Relaxed crystal structures

NaBiTeO6 (P312), relaxed in r2SCAN:
{"group": "P312", "cell": {"a": 5.377, "c": 5.104}, "sites": [["Na", "1a", 0, 0, 0], ["Te", "1d", "1/3", "2/3", 0.5], ["Bi", "1f", "2/3", "1/3", 0.5], ["O", "6l", 0.3602, 0.9764, 0.2832]]}

Na2BiSbO6 (R3), relaxed in r2SCAN:
{"group": "R3", "cell": {"a": 5.454, "c": 15.874}, "sites": [["Na", "3a", 0, 0, 0.36], ["Na", "3a", 0, 0, 0.6382], ["Bi", "3a", 0, 0, 0.1581], ["Sb", "3a", 0, 0, 0.8409], ["O", "9b", 0.3344, 0.0525, 0.2399], ["O", "9b", 0.6954, 0.9719, 0.7617]]}

BiAsO4 (I41/a), relaxed in PBEsol:
{"group": "I4_1/a", "origin": 2, "cell": {"a": 5.094, "c": 11.655}, "sites": [["As", "4a", 0, 0.25, 0.125], ["Bi", "4b", 0, 0.25, 0.625], ["O", "16f", 0.1428, 0.0039, 0.2032]]}

Li2BiSbO6 (R3), relaxed in r2SCAN:
{"group": "R3", "cell": {"a": 5.34, "c": 14.419}, "sites": [["Li", "3a", 0, 0, 0.367], ["Li", "3a", 0, 0, 0.63], ["Bi", "3a", 0, 0, 0.1518], ["Sb", "3a", 0, 0, 0.8411], ["O", "9b", 0.3302, 0.0319, 0.243], ["O", "9b", 0.7007, 0.9934, 0.753]]}

Ba2YBiO6 (R-3), relaxed in PBEsol:
{"group": "R-3", "cell": {"a": 6.065, "c": 14.709}, "sites": [["Bi", "3a", 0, 0, 0], ["Y", "3b", 0, 0, 0.5], ["Ba", "6c", 0, 0, 0.2491], ["O", "18f", 0.2128, 0.3233, 0.0819]]}

BiGeAsO6 (P312), relaxed in r2SCAN:
{"group": "P312", "cell": {"a": 4.943, "c": 5.032}, "sites": [["Bi", "1a", 0, 0, 0], ["Ge", "1d", "1/3", "2/3", 0.5], ["As", "1f", "2/3", "1/3", 0.5], ["O", "6l", 0.382, 0.0077, 0.2941]]}
